Relaxed structures from a DFT study of Cu substituting for Sc at the coincidence interface of Al3Sc(111) with two sheets of graphene

They can include metastable forms and reference structures, such as a clean host or a free molecule. Learned potentials proposed many of the starting structures, and made any amorphous part.

A periodic cell (Al54C64CuSc17), relaxed in r2SCAN+rVV10 with the first 44 atoms held:
136
Lattice="8.6554 4.9972 0 -8.6554 4.9972 0 0 0 22.6063" pbc="T T T"
C -0.731 1.244 16.466
C 2.155 1.244 16.472
C -2.894 2.493 16.453
C -0.009 2.493 16.47
C 1.433 2.492 16.475
C 4.319 2.493 16.47
C -5.058 3.741 16.466
C -2.172 3.741 16.467
C -0.73 3.742 16.472
C 2.155 3.742 16.477
C 3.598 3.743 16.466
C 6.482 3.743 16.467
C -7.221 4.992 16.475
C -4.337 4.991 16.477
C -2.893 4.991 16.479
C -0.01 4.992 16.477
C 1.433 4.992 16.479
C 4.319 4.992 16.453
C 5.761 4.992 16.453
C 8.646 4.992 16.477
C -5.058 6.242 16.475
C -2.172 6.242 16.477
C -0.73 6.241 16.475
C 2.155 6.242 16.467
C 3.598 6.241 16.453
C 6.482 6.241 16.453
C -2.894 7.49 16.472
C -0.008 7.489 16.477
C 1.434 7.49 16.472
C 4.319 7.49 16.453
C -0.73 8.739 16.479
C 2.155 8.739 16.47
Al -2.2 2.061 20.087
Al 0.738 2.064 20.078
Al -6.503 4.604 20.078
Al -0.728 4.604 20.079
Al 5.04 4.607 20.087
Al -5.081 7.057 20.078
Al -2.149 7.057 20.079
Al 0.686 7.061 20.079
Al 3.625 7.058 20.087
Sc -3.615 4.575 20.22
Sc 2.155 4.575 20.22
Sc 7.925 4.575 20.22
Al -0.734 1.254 2.309
Sc 2.152 1.256 2.322
Al -5.06 3.753 2.31
Al -2.18 3.755 2.306
Al 0.713 3.757 2.311
Al 3.589 3.757 2.31
Al 6.48 3.756 2.307
Al -3.619 6.251 2.31
Sc -0.734 6.252 2.312
Al 2.151 6.25 2.31
Sc 5.037 6.252 2.311
Al 0.705 8.751 2.308
Al -2.179 2.089 4.665
Al 0.711 2.089 4.687
Al 3.593 2.09 4.686
Al -6.505 4.589 4.681
Sc -3.62 4.59 4.676
Al -0.731 4.591 4.671
Sc 2.15 4.581 4.69
Al 5.032 4.591 4.67
Sc 7.921 4.591 4.678
Al -2.175 7.085 4.669
Al 0.708 7.09 4.668
Al 3.594 7.088 4.667
Sc -0.774 2.953 6.99
Sc 5.072 2.954 6.993
Sc 2.15 7.888 6.996
Al 0.696 0.431 7.092
Al -3.638 2.963 7.068
Al -5.053 5.426 7.086
Al -2.217 5.428 7.073
Al 0.724 5.401 7.077
Al 3.572 5.399 7.076
Al 6.514 5.429 7.071
Al -0.719 7.962 7.071
Al 2.149 2.902 7.165
Cu -6.493 5.942 9.14
Al -0.68 1.243 9.428
Al 0.74 3.787 9.436
Al 3.554 3.786 9.432
Al -3.678 6.238 9.437
Sc -0.748 6.282 9.371
Sc 5.043 6.28 9.369
Al -5.037 3.789 9.466
Al -2.217 3.804 9.507
Al 6.515 3.806 9.508
Al 2.148 6.233 9.516
Al 0.682 8.787 9.476
C -2.068 1.222 13.105
C 0.816 1.222 13.106
C -4.234 2.473 13.106
C -1.347 2.471 13.111
C 0.095 2.471 13.109
C 2.98 2.471 13.105
C -6.397 3.721 13.112
C -3.512 3.721 13.113
C -2.07 3.72 13.114
C 0.816 3.721 13.114
C 2.258 3.721 13.112
C 5.144 3.72 13.109
C -8.561 4.97 13.111
C -5.676 4.97 13.107
C -4.233 4.97 13.112
C -1.348 4.97 13.122
C 0.095 4.97 13.125
C 2.979 4.97 13.114
C 4.421 4.969 13.105
C 7.308 4.97 13.112
C -6.397 6.219 13.105
C -3.512 6.219 13.112
C -2.069 6.219 13.121
C 0.816 6.219 13.125
C 2.259 6.219 13.118
C 5.144 6.219 13.097
C -4.233 7.469 13.108
C -1.348 7.468 13.12
C 0.094 7.468 13.124
C 2.979 7.469 13.113
C -2.07 8.719 13.113
C 0.816 8.718 13.114
Al 0.734 0.432 22.521
Al -3.619 2.888 22.522
Al 2.153 2.887 22.523
Al -5.081 5.427 22.522
Al -2.154 5.429 22.52
Al 0.691 5.427 22.522
Al 3.617 5.427 22.523
Al 6.462 5.428 22.521
Al -0.731 7.885 22.522
Sc -0.731 2.917 22.58
Sc 5.039 2.916 22.58
Sc 2.153 7.914 22.581

A periodic cell (Al54C64CuSc17), relaxed in r2SCAN+rVV10 with the first 44 atoms held:
136
Lattice="8.6554 4.9972 0 -8.6554 4.9972 0 0 0 22.6063" pbc="T T T"
C -0.731 1.244 16.466
C 2.155 1.244 16.472
C -2.894 2.493 16.453
C -0.009 2.493 16.47
C 1.433 2.492 16.475
C 4.319 2.493 16.47
C -5.058 3.741 16.466
C -2.172 3.741 16.467
C -0.73 3.742 16.472
C 2.155 3.742 16.477
C 3.598 3.743 16.466
C 6.482 3.743 16.467
C -7.221 4.992 16.475
C -4.337 4.991 16.477
C -2.893 4.991 16.479
C -0.01 4.992 16.477
C 1.433 4.992 16.479
C 4.319 4.992 16.453
C 5.761 4.992 16.453
C 8.646 4.992 16.477
C -5.058 6.242 16.475
C -2.172 6.242 16.477
C -0.73 6.241 16.475
C 2.155 6.242 16.467
C 3.598 6.241 16.453
C 6.482 6.241 16.453
C -2.894 7.49 16.472
C -0.008 7.489 16.477
C 1.434 7.49 16.472
C 4.319 7.49 16.453
C -0.73 8.739 16.479
C 2.155 8.739 16.47
Al -2.2 2.061 20.087
Al 0.738 2.064 20.078
Al -6.503 4.604 20.078
Al -0.728 4.604 20.079
Al 5.04 4.607 20.087
Al -5.081 7.057 20.078
Al -2.149 7.057 20.079
Al 0.686 7.061 20.079
Al 3.625 7.058 20.087
Sc -3.615 4.575 20.22
Sc 2.155 4.575 20.22
Sc 7.925 4.575 20.22
Sc 2.152 7.914 0.012
Al -0.733 1.255 2.314
Sc 2.15 1.255 2.308
Al -5.066 3.752 2.34
Al -2.184 3.754 2.312
Al 0.709 3.758 2.313
Al 3.588 3.759 2.312
Al 6.48 3.753 2.314
Al -3.623 6.252 2.313
Sc -0.736 6.253 2.308
Al 2.149 6.257 2.339
Sc 5.035 6.252 2.308
Al 0.708 8.75 2.338
Al -2.202 2.094 4.684
Al 0.714 2.071 4.686
Al 3.583 2.072 4.686
Al -6.507 4.552 4.729
Sc -3.59 4.609 4.668
Al -0.724 4.605 4.685
Sc 2.147 4.556 4.668
Al 5.019 4.605 4.686
Sc 7.884 4.609 4.668
Al -2.158 7.091 4.685
Al 0.735 7.107 4.729
Al 3.562 7.106 4.73
Sc -0.741 2.927 7.001
Sc 5.031 2.928 7.002
Cu 2.139 7.906 6.969
Al -3.693 2.939 7.057
Al 2.145 2.979 7.069
Al -7.925 5.361 7.06
Al -5.097 5.363 7.059
Al -2.223 5.402 7.067
Al 6.513 5.402 7.066
Al 0.74 5.476 7.059
Al 3.55 5.478 7.058
Al -0.671 7.935 7.057
Sc 2.142 1.319 9.393
Al -5.115 3.737 9.403
Sc -0.787 6.237 9.393
Sc 5.074 6.238 9.394
Al 2.142 6.313 9.399
Al 0.745 8.736 9.407
Al -0.716 1.236 9.463
Al -2.224 3.762 9.456
Al 0.72 3.803 9.462
Al 3.564 3.803 9.464
Al 6.513 3.761 9.46
Al -3.653 6.23 9.465
C -0.794 1.247 13.114
C 0.648 1.247 13.12
C -2.957 2.498 13.094
C -1.515 2.496 13.107
C 1.37 2.496 13.12
C 2.812 2.496 13.118
C -5.122 3.746 13.105
C -3.68 3.747 13.104
C -0.794 3.745 13.108
C 0.648 3.746 13.112
C 3.534 3.746 13.111
C 4.975 3.745 13.105
C -7.286 4.995 13.115
C -5.843 4.995 13.113
C -2.959 4.995 13.108
C -1.517 4.994 13.097
C 1.37 4.994 13.104
C 2.812 4.994 13.103
C 5.698 4.994 13.095
C 7.14 4.995 13.108
C -5.122 6.244 13.118
C -3.679 6.244 13.112
C -0.794 6.244 13.088
C 0.649 6.244 13.093
C 3.532 6.244 13.091
C 4.976 6.244 13.083
C -2.959 7.493 13.107
C -1.516 7.495 13.096
C 1.37 7.494 13.1
C 2.811 7.494 13.098
C -0.794 8.744 13.107
C 0.648 8.743 13.107
Al 0.734 0.431 22.521
Al -3.621 2.888 22.522
Al 2.153 2.889 22.519
Al -5.083 5.427 22.521
Al -2.154 5.427 22.517
Al 0.689 5.43 22.521
Al 3.615 5.431 22.522
Al 6.46 5.426 22.518
Al -0.731 7.884 22.522
Sc -0.733 2.916 22.591
Sc 5.038 2.917 22.592

A periodic cell (Al54C64Sc18), relaxed in r2SCAN+rVV10 with the first 44 atoms held:
136
Lattice="8.6554 4.9972 0 -8.6554 4.9972 0 0 0 22.6063" pbc="T T T"
C -0.731 1.244 16.466
C 2.155 1.244 16.472
C -2.894 2.493 16.453
C -0.009 2.493 16.47
C 1.433 2.492 16.475
C 4.319 2.493 16.47
C -5.058 3.741 16.466
C -2.172 3.741 16.467
C -0.73 3.742 16.472
C 2.155 3.742 16.477
C 3.598 3.743 16.466
C 6.482 3.743 16.467
C -7.221 4.992 16.475
C -4.337 4.991 16.477
C -2.893 4.991 16.479
C -0.01 4.992 16.477
C 1.433 4.992 16.479
C 4.319 4.992 16.453
C 5.761 4.992 16.453
C 8.646 4.992 16.477
C -5.058 6.242 16.475
C -2.172 6.242 16.477
C -0.73 6.241 16.475
C 2.155 6.242 16.467
C 3.598 6.241 16.453
C 6.482 6.241 16.453
C -2.894 7.49 16.472
C -0.008 7.489 16.477
C 1.434 7.49 16.472
C 4.319 7.49 16.453
C -0.73 8.739 16.479
C 2.155 8.739 16.47
Al -2.2 2.061 20.087
Al 0.738 2.064 20.078
Al -6.503 4.604 20.078
Al -0.728 4.604 20.079
Al 5.04 4.607 20.087
Al -5.081 7.057 20.078
Al -2.149 7.057 20.079
Al 0.686 7.061 20.079
Al 3.625 7.058 20.087
Sc -3.615 4.575 20.22
Sc 2.155 4.575 20.22
Sc 7.925 4.575 20.22
Al -0.735 1.254 2.308
Sc 2.15 1.254 2.302
Al -5.062 3.753 2.309
Al -2.18 3.754 2.308
Al 0.709 3.754 2.309
Al 3.59 3.754 2.308
Al 6.478 3.753 2.309
Al -3.62 6.251 2.308
Sc -0.735 6.251 2.303
Al 2.15 6.251 2.308
Sc 5.036 6.251 2.303
Al 0.705 8.752 2.307
Al -2.18 2.091 4.668
Al 0.709 2.09 4.669
Al 3.59 2.091 4.668
Al -6.507 4.591 4.668
Sc -3.622 4.59 4.674
Al -0.736 4.59 4.669
Sc 2.148 4.59 4.674
Al 5.034 4.59 4.669
Sc 7.918 4.59 4.674
Al -2.177 7.087 4.669
Al 0.705 7.088 4.668
Al 3.594 7.087 4.669
Sc -0.739 2.929 7.004
Sc 5.032 2.928 7.003
Sc 2.146 7.926 7.002
Al 0.682 0.416 7.064
Al -3.624 2.958 7.063
Al 2.146 2.957 7.064
Al -5.046 5.415 7.064
Al -2.204 5.414 7.066
Al 0.725 5.415 7.065
Al 3.566 5.413 7.064
Al 6.495 5.415 7.064
Al -0.738 7.954 7.064
Sc 2.144 1.27 9.361
Sc -0.741 6.267 9.362
Sc 5.029 6.266 9.361
Al -0.742 1.239 9.497
Al -5.042 3.781 9.497
Al -2.209 3.783 9.507
Al 0.728 3.781 9.506
Al 3.559 3.781 9.496
Al 6.498 3.782 9.503
Al -3.626 6.238 9.507
Al 2.145 6.238 9.502
Al 0.676 8.78 9.499
C 0.178 0.219 13.131
C -1.984 1.469 13.115
C 0.899 1.468 13.117
C 2.342 1.469 13.11
C -4.15 2.719 13.116
C -1.263 2.718 13.12
C 0.178 2.719 13.122
C 3.064 2.719 13.116
C 4.506 2.718 13.122
C -6.313 3.967 13.13
C -3.428 3.967 13.122
C -1.986 3.967 13.123
C 0.9 3.967 13.128
C 2.342 3.968 13.126
C 5.228 3.966 13.122
C 6.67 3.967 13.131
C -5.591 5.215 13.118
C -4.149 5.217 13.123
C -1.264 5.216 13.131
C 0.179 5.217 13.136
C 3.063 5.216 13.126
C 4.506 5.216 13.114
C 7.392 5.216 13.128
C -3.428 6.466 13.125
C -1.985 6.466 13.133
C 0.9 6.466 13.142
C 2.342 6.466 13.134
C 5.228 6.466 13.106
C -1.263 7.715 13.139
C 0.178 7.715 13.145
C 3.063 7.715 13.128
C 0.9 8.964 13.137
Al 0.732 0.431 22.517
Al -3.618 2.888 22.52
Al 2.152 2.887 22.518
Al -5.081 5.427 22.518
Al -2.153 5.428 22.518
Al 0.689 5.427 22.518
Al 3.617 5.428 22.518
Al 6.46 5.427 22.519
Al -0.733 7.884 22.519
Sc -0.732 2.916 22.581
Sc 5.037 2.916 22.581
Sc 2.152 7.913 22.58

A slab (Al54C64CuSc17), relaxed in r2SCAN+rVV10 with the first 44 atoms held:
136
Lattice="8.6554 4.9972 0 -8.6554 4.9972 0 0 0 32.02" pbc="T T F"
C -2.894 2.493 9.842
C 4.319 4.992 9.841
C 5.761 4.992 9.842
C 3.598 6.241 9.842
C 6.482 6.241 9.841
C 4.319 7.49 9.841
C -0.731 1.244 9.855
C 2.155 1.244 9.86
C -0.009 2.493 9.859
C 1.433 2.492 9.864
C 4.319 2.493 9.859
C -5.058 3.741 9.855
C -2.172 3.741 9.856
C -0.73 3.742 9.86
C 2.155 3.742 9.866
C 3.598 3.743 9.855
C 6.482 3.743 9.856
C -7.221 4.992 9.864
C -4.337 4.991 9.866
C -2.893 4.991 9.867
C -0.01 4.992 9.865
C 1.433 4.992 9.867
C 8.646 4.992 9.866
C -5.058 6.242 9.864
C -2.172 6.242 9.865
C -0.73 6.241 9.863
C 2.155 6.242 9.856
C -2.894 7.49 9.86
C -0.008 7.489 9.865
C 1.434 7.49 9.86
C -0.73 8.739 9.867
C 2.155 8.739 9.859
Al -2.2 2.061 13.476
Al 0.738 2.064 13.467
Al -6.503 4.604 13.467
Al -0.728 4.604 13.467
Al 5.04 4.607 13.476
Al -5.081 7.057 13.467
Al -2.149 7.057 13.467
Al 0.686 7.061 13.467
Al 3.625 7.058 13.476
Sc -3.615 4.575 13.609
Sc 2.155 4.575 13.609
Sc 7.925 4.575 13.609
C 0.175 0.247 6.478
C -1.989 1.497 6.476
C 0.895 1.496 6.478
C 2.338 1.497 6.478
C -4.153 2.746 6.476
C -1.269 2.745 6.477
C 0.175 2.746 6.478
C 3.059 2.745 6.478
C 4.502 2.746 6.477
C -6.317 3.995 6.477
C -3.433 3.995 6.477
C -1.989 3.995 6.478
C 0.895 3.995 6.478
C 2.338 3.995 6.478
C 5.223 3.995 6.476
C 6.666 3.995 6.477
C -5.596 5.244 6.478
C -4.153 5.245 6.478
C -1.269 5.244 6.478
C 0.175 5.245 6.478
C 3.059 5.244 6.476
C 4.502 5.245 6.476
C 7.387 5.244 6.477
C -3.433 6.493 6.478
C -1.989 6.494 6.478
C 0.895 6.493 6.477
C 2.338 6.494 6.477
C 5.223 6.493 6.475
C -1.269 7.743 6.478
C 0.174 7.743 6.478
C 3.059 7.743 6.476
C 0.895 8.992 6.478
Al 0.731 0.432 15.908
Al -3.618 2.888 15.913
Al 2.154 2.887 15.911
Al -5.081 5.426 15.91
Al -2.154 5.427 15.91
Al 0.69 5.428 15.909
Al 3.618 5.428 15.911
Al 6.46 5.427 15.911
Al -0.734 7.885 15.91
Sc -0.732 2.916 15.968
Sc 5.038 2.916 15.969
Sc 2.153 7.914 15.968
Al -0.735 1.254 18.304
Sc 2.15 1.254 18.305
Al -5.059 3.756 18.306
Al -2.182 3.757 18.305
Al 0.708 3.755 18.301
Al 3.589 3.753 18.303
Al 6.479 3.752 18.305
Al -3.62 6.25 18.305
Sc -0.734 6.251 18.304
Al 2.151 6.251 18.304
Sc 5.036 6.253 18.316
Al 0.704 8.752 18.3
Al -2.18 2.089 20.681
Al 0.708 2.088 20.662
Al 3.593 2.092 20.661
Al -6.502 4.59 20.664
Sc -3.622 4.581 20.688
Al -0.74 4.59 20.663
Sc 2.149 4.591 20.673
Al 5.034 4.589 20.674
Sc 7.919 4.59 20.672
Al -2.179 7.089 20.66
Al 0.706 7.086 20.659
Al 3.596 7.085 20.682
Sc -0.702 2.954 22.986
Sc -3.622 7.89 22.991
Sc 2.112 7.95 22.985
Al 0.665 0.43 23.067
Al 2.163 2.965 23.064
Al -5.046 5.402 23.071
Al -2.201 5.4 23.07
Al 0.743 5.429 23.064
Al 3.577 5.428 23.081
Al 6.487 5.427 23.077
Al -0.753 7.962 23.062
Al -3.622 2.899 23.169
Cu 5.039 5.908 25.117
Sc -0.728 6.283 25.349
Al -0.795 1.243 25.431
Sc 2.133 1.286 25.352
Al -5.038 3.797 25.434
Al -2.212 3.797 25.434
Al 2.202 6.243 25.428
Al 0.732 3.801 25.51
Al 3.56 3.781 25.478
Al 6.504 3.782 25.473
Al -3.625 6.244 25.523
Al 0.675 8.797 25.511

A slab (Al54C64CuSc17), relaxed in r2SCAN+rVV10 with the first 44 atoms held:
136
Lattice="8.6554 4.9972 0 -8.6554 4.9972 0 0 0 32.02" pbc="T T F"
C -2.894 2.493 9.842
C 4.319 4.992 9.841
C 5.761 4.992 9.842
C 3.598 6.241 9.842
C 6.482 6.241 9.841
C 4.319 7.49 9.841
C -0.731 1.244 9.855
C 2.155 1.244 9.86
C -0.009 2.493 9.859
C 1.433 2.492 9.864
C 4.319 2.493 9.859
C -5.058 3.741 9.855
C -2.172 3.741 9.856
C -0.73 3.742 9.86
C 2.155 3.742 9.866
C 3.598 3.743 9.855
C 6.482 3.743 9.856
C -7.221 4.992 9.864
C -4.337 4.991 9.866
C -2.893 4.991 9.867
C -0.01 4.992 9.865
C 1.433 4.992 9.867
C 8.646 4.992 9.866
C -5.058 6.242 9.864
C -2.172 6.242 9.865
C -0.73 6.241 9.863
C 2.155 6.242 9.856
C -2.894 7.49 9.86
C -0.008 7.489 9.865
C 1.434 7.49 9.86
C -0.73 8.739 9.867
C 2.155 8.739 9.859
Al -2.2 2.061 13.476
Al 0.738 2.064 13.467
Al -6.503 4.604 13.467
Al -0.728 4.604 13.467
Al 5.04 4.607 13.476
Al -5.081 7.057 13.467
Al -2.149 7.057 13.467
Al 0.686 7.061 13.467
Al 3.625 7.058 13.476
Sc -3.615 4.575 13.609
Sc 2.155 4.575 13.609
Sc 7.925 4.575 13.609
C 0.185 0.212 6.482
C -1.979 1.462 6.481
C 0.905 1.461 6.482
C 2.349 1.462 6.482
C -4.143 2.711 6.481
C -1.258 2.71 6.481
C 0.185 2.711 6.482
C 3.069 2.711 6.482
C 4.513 2.711 6.482
C -6.307 3.96 6.482
C -3.422 3.96 6.481
C -1.979 3.96 6.482
C 0.905 3.96 6.482
C 2.349 3.96 6.482
C 5.233 3.96 6.481
C 6.676 3.96 6.481
C -5.586 5.209 6.482
C -4.143 5.21 6.482
C -1.258 5.209 6.482
C 0.185 5.21 6.482
C 3.069 5.209 6.481
C 4.512 5.21 6.48
C 7.397 5.209 6.481
C -3.422 6.458 6.482
C -1.979 6.459 6.482
C 0.905 6.458 6.481
C 2.349 6.459 6.481
C 5.233 6.458 6.48
C -1.259 7.708 6.482
C 0.185 7.708 6.482
C 3.069 7.708 6.481
C 0.905 8.957 6.482
Al 0.732 0.433 15.908
Al -3.618 2.888 15.913
Al 2.154 2.889 15.912
Al -5.08 5.426 15.91
Al -2.153 5.427 15.91
Al 0.69 5.428 15.909
Al 3.618 5.428 15.911
Al 6.46 5.427 15.912
Al -0.734 7.886 15.911
Sc -0.731 2.917 15.968
Sc 5.038 2.916 15.968
Sc 2.153 7.914 15.968
Al -0.734 1.254 18.304
Sc 2.151 1.255 18.305
Al -5.06 3.755 18.305
Al -2.179 3.756 18.304
Al 0.709 3.756 18.305
Al 3.588 3.754 18.305
Al 6.479 3.753 18.305
Al 2.151 6.249 18.305
Al -3.62 6.25 18.302
Sc -0.734 6.252 18.304
Sc 5.035 6.251 18.317
Al 0.704 8.752 18.3
Al -2.178 2.09 20.676
Al 0.708 2.09 20.664
Al 3.59 2.094 20.662
Al -6.505 4.59 20.663
Sc -3.622 4.586 20.677
Al -0.737 4.589 20.662
Sc 2.153 4.595 20.683
Al 5.034 4.59 20.681
Sc 7.919 4.59 20.672
Al -2.176 7.088 20.66
Al 0.707 7.085 20.661
Al 3.596 7.086 20.683
Sc -0.706 2.947 22.989
Sc -3.625 7.878 22.987
Sc 2.106 7.944 22.985
Al 0.665 0.425 23.067
Al -3.63 2.93 23.098
Al 2.162 2.966 23.071
Al -5.051 5.394 23.067
Al -2.203 5.391 23.066
Al 0.74 5.422 23.071
Al 6.478 5.416 23.081
Al -0.759 7.96 23.065
Al 3.61 5.44 23.154
Cu 5.286 6.367 25.137
Sc 2.139 1.261 25.352
Al -5.032 3.739 25.438
Al 3.559 3.796 25.442
Al 6.472 3.821 25.438
Al 2.15 6.227 25.433
Sc -0.759 6.267 25.351
Al -0.748 1.236 25.465
Al -2.218 3.766 25.466
Al 0.725 3.784 25.521
Al -3.636 6.223 25.511
Al 0.661 8.78 25.51

A slab (Al54C64CuSc17), relaxed in r2SCAN+rVV10 with the first 44 atoms held:
136
Lattice="8.6554 4.9972 0 -8.6554 4.9972 0 0 0 32.02" pbc="T T F"
C -2.894 2.493 9.842
C 4.319 4.992 9.841
C 5.761 4.992 9.842
C 3.598 6.241 9.842
C 6.482 6.241 9.841
C 4.319 7.49 9.841
C -0.731 1.244 9.855
C 2.155 1.244 9.86
C -0.009 2.493 9.859
C 1.433 2.492 9.864
C 4.319 2.493 9.859
C -5.058 3.741 9.855
C -2.172 3.741 9.856
C -0.73 3.742 9.86
C 2.155 3.742 9.866
C 3.598 3.743 9.855
C 6.482 3.743 9.856
C -7.221 4.992 9.864
C -4.337 4.991 9.866
C -2.893 4.991 9.867
C -0.01 4.992 9.865
C 1.433 4.992 9.867
C 8.646 4.992 9.866
C -5.058 6.242 9.864
C -2.172 6.242 9.865
C -0.73 6.241 9.863
C 2.155 6.242 9.856
C -2.894 7.49 9.86
C -0.008 7.489 9.865
C 1.434 7.49 9.86
C -0.73 8.739 9.867
C 2.155 8.739 9.859
Al -2.2 2.061 13.476
Al 0.738 2.064 13.467
Al -6.503 4.604 13.467
Al -0.728 4.604 13.467
Al 5.04 4.607 13.476
Al -5.081 7.057 13.467
Al -2.149 7.057 13.467
Al 0.686 7.061 13.467
Al 3.625 7.058 13.476
Sc -3.615 4.575 13.609
Sc 2.155 4.575 13.609
Sc 7.925 4.575 13.609
C 0.076 0.047 6.484
C -2.088 1.296 6.483
C 0.797 1.295 6.484
C 2.24 1.296 6.485
C -4.252 2.545 6.483
C -1.367 2.545 6.483
C 0.076 2.545 6.484
C 2.96 2.545 6.484
C 4.404 2.545 6.484
C -6.415 3.794 6.484
C -3.531 3.794 6.484
C -2.088 3.794 6.484
C 0.796 3.794 6.484
C 2.24 3.794 6.484
C 5.124 3.794 6.483
C 6.568 3.794 6.484
C -5.695 5.043 6.484
C -4.252 5.044 6.484
C -1.367 5.043 6.484
C 0.076 5.044 6.484
C 2.96 5.043 6.483
C 4.404 5.044 6.483
C 7.288 5.043 6.483
C -3.531 6.293 6.484
C -2.088 6.293 6.484
C 0.797 6.293 6.484
C 2.24 6.293 6.484
C 5.124 6.293 6.482
C -1.367 7.542 6.484
C 0.076 7.542 6.484
C 2.96 7.542 6.483
C 0.797 8.791 6.484
Al 0.731 0.432 15.908
Al -3.618 2.888 15.912
Al 2.154 2.887 15.911
Al -5.081 5.426 15.91
Al -2.154 5.427 15.91
Al 0.69 5.428 15.909
Al 3.618 5.428 15.91
Al 6.46 5.427 15.911
Al -0.735 7.885 15.91
Sc -0.732 2.916 15.968
Sc 5.038 2.916 15.969
Sc 2.152 7.914 15.968
Al -0.735 1.254 18.304
Sc 2.15 1.253 18.305
Al -5.059 3.756 18.306
Al -2.182 3.756 18.305
Al 0.708 3.755 18.301
Al 3.589 3.752 18.303
Al 6.479 3.752 18.305
Al -3.62 6.249 18.304
Sc -0.735 6.251 18.305
Al 2.15 6.25 18.303
Sc 5.036 6.252 18.316
Al 0.704 8.752 18.3
Al -2.18 2.088 20.68
Al 0.708 2.087 20.662
Al 3.593 2.092 20.661
Al -6.502 4.589 20.664
Sc -3.622 4.58 20.687
Al -0.74 4.589 20.662
Sc 2.149 4.59 20.673
Al 5.034 4.588 20.674
Sc 7.919 4.59 20.672
Al -2.179 7.088 20.66
Al 0.706 7.085 20.658
Al 3.596 7.085 20.681
Sc -0.701 2.953 22.986
Sc -3.623 7.888 22.991
Sc 2.111 7.949 22.984
Al 0.666 0.429 23.066
Al 2.163 2.964 23.064
Al -5.046 5.401 23.07
Al -2.201 5.398 23.069
Al 0.743 5.428 23.064
Al 3.577 5.426 23.083
Al 6.486 5.425 23.078
Al -0.754 7.961 23.062
Al -3.622 2.899 23.165
Cu 5.038 5.917 25.12
Sc -0.729 6.282 25.348
Al -0.793 1.242 25.43
Sc 2.134 1.285 25.352
Al -5.037 3.794 25.433
Al -2.212 3.794 25.433
Al 2.2 6.241 25.428
Al 0.733 3.801 25.51
Al 3.561 3.781 25.477
Al 6.504 3.782 25.471
Al -3.625 6.242 25.523
Al 0.674 8.797 25.511
